Relaxed structures: amorphous Zr73Ti17Hf10 oxide

A learned potential made each cell by melting and quenching, and DFT then relaxed it at 0 K.

A cell of the glass, with its volume free (Hf3O66Ti6Zr24), relaxed in r2SCAN+rVV10:
99
Lattice="10.5364 0 0 0 10.5364 0 0 0 10.5364" pbc="T T T"
O 9.839 6.335 0.042
O 6.332 2.69 0.209
Zr -0.001 4.34 0.319
Zr 5.102 8.529 0.338
O 5.695 5.161 0.384
O 3.335 10.064 0.369
Zr 9.973 10.484 0.436
O 10.267 2.193 0.486
O 1.872 6.136 0.487
Hf 1.895 1.954 0.66
Zr 5.067 1.131 0.902
O 6.896 8.009 0.929
O 8.502 3.944 0.956
O 8.277 0.896 1.26
Ti 3.873 5.474 1.27
Zr 0.533 7.354 1.462
O 1.606 3.723 1.619
O 1.062 0.309 1.714
O 4.464 7.168 1.749
Zr 6.603 4.089 1.935
O 9.612 8.885 2.042
O 5.032 9.852 1.97
O 3.398 1.465 2.19
O 4.55 4.2 2.438
O 10.491 5.614 2.534
O 5.955 1.984 2.646
Zr 3.01 9.997 2.596
O 1.624 8.506 2.662
O 7.298 5.8 2.815
Zr 7.456 7.957 2.754
O 2.874 6.036 2.981
Zr 7.957 1.33 3.241
Zr 1.6 4.609 3.483
O 7.483 9.914 3.505
O 7.871 3.389 3.628
Zr 0.005 9.602 3.833
O 5.757 8.137 3.911
O 9.918 1.074 3.971
O 2.4 2.86 3.97
Zr 8.944 5.138 3.993
Ti 4.281 7.024 3.956
Zr 4.301 2.098 4.143
O 8.887 7.247 4.126
O 1.806 0.03 4.332
O 4.435 0.065 4.425
O 10.505 3.759 4.454
O 3.14 8.054 4.881
Zr 0.946 2.004 5.13
O 6.825 1.313 5.178
O 0.55 8.299 5.252
O 5.191 3.475 5.397
O 2.558 5.192 5.423
O 5.054 6.121 5.355
Zr 6.459 9.765 5.361
O 8.988 9.723 5.487
O 10.499 5.976 5.828
O 3.062 1.658 5.937
O 8.204 4.735 5.943
Zr 9.193 7.683 6.15
Hf 3.101 10.099 6.09
Hf 1.778 6.984 6.243
O 7.142 7.884 6.186
Zr 7.103 3.04 6.282
Ti 4.105 4.733 6.384
O 4.875 9.095 6.539
O 9.076 2.35 6.641
O 0.848 0.698 6.787
O 1.047 3.308 6.85
Zr 9.421 0.316 7.14
Zr 9.924 4.428 7.157
Zr 5.565 7.209 7.214
O 2.175 8.696 7.319
O 3.493 6.379 7.433
O 7.287 10.3 7.353
O 5.697 5.157 7.686
O 9.952 8.871 7.73
O 3.79 3.489 7.762
O 8.918 6.495 7.909
O 3.328 0.33 8.041
Zr 2.247 2.15 8.088
O 0.979 6.324 8.23
O 6.872 2.82 8.278
O 6.155 8.141 8.929
Ti 7.258 9.648 9.047
O 9.434 3.913 9.052
Ti 9.75 7.531 9.142
O 8.89 0.665 9.171
Ti 2.572 6.287 9.215
Zr 2.291 9.556 9.191
Zr 5.23 3.833 9.297
O 1.203 0.721 9.57
O 1.468 3.379 9.591
O 3.487 7.822 9.638
O 3.61 4.984 9.895
O 8.695 8.854 9.95
Zr 8.278 2.478 10.025
O 6.03 10.449 10.091
O 3.787 2.212 10.173
O 0.675 8.637 10.278

A cell of the glass, with its volume free (Hf4O66Ti5Zr24), relaxed in r2SCAN+rVV10:
99
Lattice="10.5072 0 0 0 10.5072 0 0 0 10.5072" pbc="T T T"
O 0.148 3.432 0.097
O 7.415 3.024 0.22
Zr 0.343 5.417 0.152
O 1.927 6.895 0.193
O 7.379 8.443 0.234
O 4.881 2.995 0.258
O 9.801 7.389 0.268
Ti 0.8 8.526 0.542
O 4.808 0.234 0.809
O 4.295 5.712 0.836
Zr 5.702 7.518 0.908
O 2.068 9.988 0.9
O 2.254 2.183 1.085
Zr 6.155 4.397 1.138
Ti 3.311 3.628 1.151
O 10.157 9.895 1.291
O 7.473 0.59 1.357
O 3.963 8.361 1.618
O 1.894 4.774 1.85
Zr 8.333 9.228 1.909
O 9.906 5.172 2.112
Zr 1.162 0.71 2.22
Zr 2.731 6.667 2.213
O 6.459 6.256 2.436
O 1.201 7.999 2.361
O 4.548 3.834 2.604
O 7.422 3.805 2.702
O 6.318 8.807 2.676
O 10.265 2.222 2.767
Zr 4.814 10.308 2.787
Zr 7.978 1.82 2.97
O 8.924 7.559 3.184
O 2.974 0.56 3.295
Zr 8.299 5.55 3.358
O 5.821 1.449 3.453
Zr 0.615 4.104 3.47
O 8.745 10.446 3.5
O 4.003 6.56 3.79
O 1.479 6.098 3.971
O 0.788 10.03 4.044
O 2.416 3.266 4.146
Zr 0.243 7.889 4.215
Zr 5.769 7.44 4.274
Hf 4.551 2.89 4.386
O 4.363 9.227 4.542
O 9.532 4.626 4.72
O 8.407 1.838 4.954
O 6.979 5.886 4.973
Ti 9.724 0.381 5.113
Zr 2.605 10.08 5.263
O 9.484 8.99 5.428
O 0.59 1.772 5.505
O 1.953 8.074 5.545
O 4.292 4.525 5.645
Zr 2.991 6.067 5.564
O 6.928 8.571 5.591
O 3.497 1.541 5.665
O 6.185 3.079 5.652
Ti 1.895 2.86 6.006
O 1.351 4.635 6.05
O 10.16 6.859 6.08
O 4.884 7.091 6.193
O 5.848 0.365 6.495
Ti 8.364 7.924 6.575
Hf 6.284 4.866 6.653
O 8.851 0.366 6.786
Zr 7.306 1.729 6.823
O 0.87 10.081 6.898
Zr 9.882 4.9 6.969
Zr 5.462 8.932 7.128
O 3.503 9.741 7.154
O 8.076 6.12 7.338
O 8.066 3.64 7.449
Zr 1.021 7.818 7.501
Hf 4.195 1.233 7.638
O 2.675 6.598 7.599
O 2.755 2.784 7.663
O 0.135 3.232 7.977
O 7.091 8.221 8.068
O 9.488 8.399 8.162
O 5.754 2.293 8.302
O 5.165 5.138 8.254
Zr 10.027 10.385 8.331
O 0.294 6.082 8.46
O 8.027 1.156 8.936
O 5.268 10.321 8.927
Zr 3.706 5.933 9.225
O 1.299 8.963 9.247
O 2.934 0.927 9.251
Hf 1.625 2.512 9.38
Zr 9.028 2.97 9.449
Zr 8.233 6.95 9.414
O 4.52 7.839 9.527
O 0.077 1.208 9.654
O 8.976 5.035 9.723
O 2.516 4.322 9.92
Zr 3.553 9.66 10.043
Zr 6.226 1.342 10.153
O 6.682 5.964 10.378

A cell of the glass, with its volume free (Hf3O66Ti6Zr24), relaxed in r2SCAN+rVV10:
99
Lattice="10.4828 0 0 0 10.4828 0 0 0 10.4828" pbc="T T T"
Zr 6.231 8.078 0.079
O 7.648 6.522 0.214
O 4.626 6.598 0.161
O 7.558 1.436 0.42
O 0.918 8.67 0.572
O 1.664 0.845 0.857
O 5.334 2.231 0.914
O 9.828 3.523 0.884
O 6.96 4.223 0.969
O 5.957 9.975 1.04
O 9.85 0.547 1.099
O 8.194 8.787 1.102
Zr 3.324 2.077 1.238
O 2.267 6.187 1.276
O 4.411 4.41 1.414
O 1.782 3.375 1.617
O 3.514 8.346 1.565
Hf 0.615 5.139 1.663
Zr 8.065 0.139 1.925
O 9.566 6.509 2.027
O 3.707 0.29 2.124
O 5.913 7.443 2.137
Hf 0.289 2.012 2.195
Zr 4.035 6.216 2.238
Zr 1.876 9.653 2.244
Zr 7.591 6.004 2.259
Zr 5.827 3.318 2.742
Zr 4.856 9.316 2.962
O 6.989 1.634 3.178
O 3.909 2.595 3.23
O 7.833 4.173 3.274
O 0.191 9.069 3.305
O 10.422 3.715 3.428
O 1.472 0.926 3.482
O 5.723 5.316 3.494
O 6.933 9.72 3.64
O 9.385 1.145 3.671
O 0.997 6.019 3.667
O 2.944 8.934 3.871
O 8.078 7.045 3.984
O 3.612 6.278 4.32
Zr 10.095 7.394 4.32
O 4.676 0.296 4.566
Zr 8.613 2.952 4.589
O 5.34 8.028 4.732
Ti 6.388 0.756 4.811
O 5.639 2.588 4.947
Ti 3.58 1.99 5.043
Ti 7.332 8.408 5.029
Zr 0.352 10.46 5.05
Zr 0.97 4.583 5.136
Ti 5.307 6.096 5.16
O 9.002 9.006 5.353
O 2.803 3.657 5.466
Zr 2.873 7.895 5.593
O 10.305 2.957 5.744
O 0.968 8.551 5.689
O 2.115 0.927 6.018
O 9.904 5.815 6.012
O 7.569 1.544 6.12
O 7.718 4.06 6.177
O 1.863 6.116 6.335
O 6.887 6.95 6.271
O 5.219 4.626 6.392
O 6.672 9.706 6.381
O 9.927 0.555 6.775
O 4.251 6.78 6.778
O 4.316 1.86 6.891
O 3.794 9.294 6.859
Hf 6.161 2.851 7.033
Zr 3.355 4.891 7.304
Zr 5.526 8.267 7.542
O 1.424 4.003 7.647
Zr 7.862 5.591 7.556
Zr 0.034 2.44 7.675
Zr 8.168 0.052 7.84
Zr 3.058 0.443 7.875
Zr 0.463 5.81 8.107
O 9.204 6.955 8.378
O 6.451 1.243 8.48
O 9.492 4.251 8.456
O 1.307 1.267 8.742
O 6.934 3.98 8.713
O 6.194 6.474 8.651
O 8.999 1.724 8.812
O 2.425 6.309 8.763
O 4.192 3.981 8.89
O 7.071 9.068 8.888
O 2.058 9.391 9.013
O 9.656 9.536 9.212
O 4.574 8.672 9.328
O 3.965 1.048 9.704
Ti 0.659 10.339 9.908
Zr 5.495 4.885 10.036
Zr 8.351 3.172 10.136
Zr 2.799 7.724 10.127
Ti 5.75 0.88 10.215
O 0.222 6.018 10.226
Zr 9.452 7.654 10.403

A cell of the glass, with its volume free (Hf3O68Ti6Zr25), relaxed in r2SCAN+rVV10:
102
Lattice="10.8034 0 0 0 10.8034 0 0 0 10.8034" pbc="T T T"
O 5.557 5.478 0.103
O 6.293 2.732 0.234
O 9.999 1.246 0.319
O 4.437 1.026 0.645
O 3.248 7.402 0.642
Zr 0.921 2.562 0.778
Zr 7.604 5.506 0.827
Ti 2.128 5.691 0.783
O 1.769 0.635 1.015
Zr 8.314 2.336 1.09
Zr 4.541 3.212 1.144
O 9.265 9.157 1.194
Ti 10.719 10.391 1.174
O 6.724 7.275 1.272
O 1.112 8.921 1.322
O 7.201 0.58 1.503
Hf 10.319 7.393 1.513
O 3.677 5.121 1.626
Ti 4.862 6.863 1.593
Zr 3.065 9.575 1.707
O 4.981 8.834 1.807
O 10.155 3.316 1.852
Zr 6.998 9.296 1.854
O 7.528 4.013 2.203
O 1.119 6.185 2.249
O 2.255 3.018 2.254
O 8.995 6.053 2.551
O 10.429 0.21 2.861
O 4.887 2.37 2.974
O 8.475 2.035 3.263
O 5.193 6.451 3.341
O 2.777 8.19 3.37
O 3.208 10.706 3.386
Zr 9.311 4.026 3.524
O 10.545 7.914 3.487
O 7.723 8.465 3.492
Zr 2.904 1.906 3.723
O 6.027 10.345 3.737
Zr 6.595 1.462 3.886
Zr 1.29 6.765 4.315
O 0.258 4.904 4.437
Zr 8.946 7.115 4.494
Zr 9.926 0.844 4.7
O 1.269 1.184 4.774
Ti 3.035 9.371 4.757
Ti 4.768 6.598 5.074
O 7.971 0.39 5.189
O 9.845 2.787 5.161
O 3.051 6.19 5.224
Hf 7.006 9.391 5.246
O 8.539 5.147 5.276
O 3.361 2.77 5.428
O 9.046 8.995 5.543
O 6.098 2.25 5.591
O 7.007 7.279 5.641
O 4.571 8.505 5.601
O 1.518 8.864 5.613
O 10.601 6.89 5.868
O 3.588 0.033 5.987
O 5.53 5.137 5.956
Zr 10.494 4.302 6.435
Zr 1.955 1.216 6.724
Zr 4.814 3.231 6.728
O 0.04 0.204 6.846
Hf 10.528 8.843 6.845
O 1.243 3.116 6.926
Zr 7.308 5.693 6.937
O 6.416 9.518 7.283
Zr 4.283 9.685 7.548
O 8.922 7.393 7.848
O 9.583 2.487 7.897
O 6.652 3.787 7.904
O 8.968 4.896 7.949
O 3.4 2.192 8.016
O 3.972 4.706 7.985
O 0.703 5.171 8.046
O 2.421 10.428 8.209
O 0.677 7.851 8.29
O 9.12 9.843 8.316
O 6.417 6.831 8.463
O 3.715 7.981 8.53
Zr 7.532 8.662 8.712
Ti 8.173 3.231 8.77
Zr 2.134 3.881 8.782
O 4.931 0.328 8.858
Zr 10.042 0.73 8.96
Zr 10.244 6.346 9.043
Zr 4.536 6.197 9.165
O 1.105 1.905 9.378
O 7.991 1.453 9.593
O 2.712 5.705 9.758
Zr 1.843 8.529 9.807
Zr 2.981 0.885 9.854
O 0.414 10.06 9.949
Zr 6.146 0.703 10.404
O 6.842 9.524 10.411
O 3.119 2.963 10.509
O 8.531 3.964 10.451
O 3.288 9.761 10.505
O 0.682 6.983 10.64
O 0.959 4.367 10.687
O 8.997 6.662 10.698

A cell of the glass, with its volume free (Hf4O66Ti5Zr24), relaxed in r2SCAN+rVV10:
99
Lattice="10.58 0 0 0 10.58 0 0 0 10.58" pbc="T T T"
O 9.097 5.352 0.061
O 7.117 10.343 0.188
Ti 6.485 3.235 0.626
Zr 5.18 10.566 0.687
O 1.244 0.455 0.945
Zr 0.192 6.153 0.926
Zr 3.357 7.458 0.859
Zr 8.528 9.032 0.962
Ti 7.608 6.018 1.099
O 1.611 8.537 1.53
O 2.269 5.839 1.551
O 3.706 0.934 1.733
O 6.494 1.726 1.884
O 6.025 6.798 1.853
O 4.187 8.989 1.947
Ti 10.566 1.32 1.985
O 5.149 3.994 1.964
O 9.08 7.206 2.044
O 9.097 0.275 2.058
O 9.927 2.957 2.09
O 7.66 4.647 2.378
Zr 2.432 10.123 2.666
O 0.109 5.338 2.795
Zr 4.513 2.331 2.962
O 2.307 2.909 2.973
O 7.668 9.051 2.977
Zr 2.046 4.833 3.339
Zr 5.72 8.317 3.347
O 5.587 10.374 3.312
Zr 7.51 0.648 3.423
O 0.856 0.707 3.487
Zr 5.755 5.219 3.556
Zr 9.142 3.94 3.72
O 4.286 6.77 3.693
O 6.01 1.919 4.338
O 4.165 4.015 4.252
O 7.048 6.781 4.261
Hf 9.024 7.614 4.3
O 2.393 8.998 4.341
O 3.347 1.032 4.353
O 8.627 2.099 4.485
O 0.593 3.729 4.712
Ti 1.675 2.025 4.758
O 7.076 4.149 4.905
O 9.513 9.541 4.866
O 9.237 5.512 5.122
O 2.402 5.676 5.205
O 0.281 7.336 5.172
O 5.053 8.819 5.259
Hf 4.977 0.335 5.376
O 7.08 0.151 5.588
Zr 3.768 7.341 5.74
Zr 0.899 9.212 5.772
O 0.96 0.766 6.006
O 5.255 5.747 5.957
Hf 7.274 2.354 6.195
O 8.221 7.75 6.23
O 2.441 2.734 6.275
Zr 0.551 5.352 6.285
Zr 7.433 5.754 6.253
O 5.118 2.406 6.428
Zr 3.913 4.192 6.357
Ti 8.536 9.876 6.575
O 2.399 8.344 6.882
O 4.108 0.158 7.165
O 8.942 1.031 7.153
O 8.037 3.907 7.324
O 0.225 3.659 7.425
O 10.173 9.011 7.448
O 2.406 5.297 7.561
O 4.686 7.573 7.736
O 9.91 6.019 7.839
Zr 1.063 1.763 7.858
O 6.63 1.502 8.122
O 7.275 6.394 8.17
O 7.758 9.465 8.185
O 4.552 3.99 8.3
Hf 4.643 1.869 8.426
Zr 3.591 9.16 8.447
Zr 8.922 7.692 8.508
O 1.671 10.449 8.608
O 2.588 2.513 8.978
Zr 9.46 4.054 8.993
Zr 8.28 0.928 9.197
O 10.135 2.064 9.239
Zr 2.737 4.55 9.347
Zr 5.723 6.787 9.379
O 4.148 0.205 9.626
O 2.359 8.082 9.751
O 0.829 4.788 10.032
O 7.964 2.811 10.132
O 9.56 10.16 10.15
O 4.007 5.939 10.16
O 4.904 8.477 10.201
Zr 0.918 9.519 10.197
O 10.185 7.822 10.301
O 5.263 2.29 10.354
O 7.541 7.62 10.365
O 6.534 5.071 10.492

A cell of the glass, with its volume free (Hf3O66Ti6Zr24), relaxed in r2SCAN+rVV10:
99
Lattice="10.621 0 0 0 10.621 0 0 0 10.621" pbc="T T T"
Zr 0.651 7.429 0.188
O 7.676 8.428 0.23
O 7.054 0.798 0.256
Zr 3.872 6.61 0.446
Zr 5.969 9.604 0.396
Zr 7.626 6.483 0.539
O 9.481 1.568 0.622
O 5.909 3.488 0.636
O 8.845 4.612 0.587
O 2.582 8.358 0.557
Hf 1.802 2.555 0.93
Zr 7.874 2.708 0.972
Zr 8.925 10.205 0.962
O 9.568 6.914 1.093
Ti 2.854 10.115 1.062
O 0.109 9.268 1.285
O 3.169 4.132 1.383
O 5.788 6.411 1.42
O 3.568 1.478 1.554
O 4.544 9.544 1.919
O 1.157 6.197 1.972
O 7.241 9.801 2.179
O 1.088 1.236 2.314
Zr 4.715 2.958 2.267
Zr 9.886 5.368 2.425
O 0.83 3.768 2.518
O 3.703 6.444 2.627
O 6.667 2.036 2.715
O 8.861 3.366 2.703
O 7.941 6.199 2.849
O 9.418 0.274 2.931
O 2.306 9.606 2.852
Ti 2.344 5.098 2.978
O 5.922 4.446 3.327
Ti 5.503 6.283 3.339
Zr 0.364 9.529 3.352
Zr 10.488 2.176 3.543
Zr 7.378 0.372 3.704
O 10.016 7.823 3.799
O 3.522 3.606 3.877
Zr 4.077 9.353 3.931
O 6.013 7.917 3.958
Zr 7.604 3.811 4.344
O 9.609 4.75 4.516
O 1.688 5.541 4.618
Zr 8.143 7.532 4.582
O 5.679 10.495 4.642
O 3.295 0.511 4.836
O 8.677 1.889 4.814
O 0.442 0.397 4.94
O 2.847 8.278 5.039
O 8.317 9.575 4.98
O 4.379 6.045 5.096
O 7.168 5.653 5.217
O 0.994 2.834 5.255
O 6.016 2.763 5.341
Zr 4.393 4.139 5.716
Ti 2.096 1.374 5.819
Zr 0.352 4.72 6.017
Hf 9.284 0.35 6.143
Ti 2.843 6.792 6.07
Zr 5.347 1.065 6.278
O 8.894 7.212 6.547
O 3.608 2.296 6.673
O 7.302 0.623 6.788
O 0.926 6.681 6.761
O 2.87 4.858 6.915
O 6.346 7.618 7.047
O 10.257 9.476 7.1
O 8.961 4.591 7.186
O 5.779 4.535 7.292
Hf 7.323 5.896 7.253
O 4.29 10.295 7.347
O 1.774 0.716 7.544
O 3.432 7.462 7.593
Ti 10.341 7.645 7.676
O 9.607 1.338 7.879
O 0.639 3.974 7.877
Zr 5.061 8.553 8.13
O 5.534 1.849 8.451
Zr 7.617 0.905 8.817
Zr 3.489 1.03 8.792
Zr 0.299 10.593 8.85
Zr 2.344 4.543 8.932
O 6.429 9.863 8.97
Zr 9.599 4.288 9.134
O 9.982 6.39 9.118
O 0.704 8.608 9.118
Zr 5.738 3.822 9.235
O 7.201 5.546 9.309
O 7.834 2.97 9.391
O 3.251 2.853 9.599
O 4.331 5.224 9.605
O 9.089 10.173 9.556
O 2.054 6.16 10.045
O 5.069 7.882 10.068
O 4.13 10.357 10.174
O 1.764 0.659 10.272
O 0.748 3.716 10.261
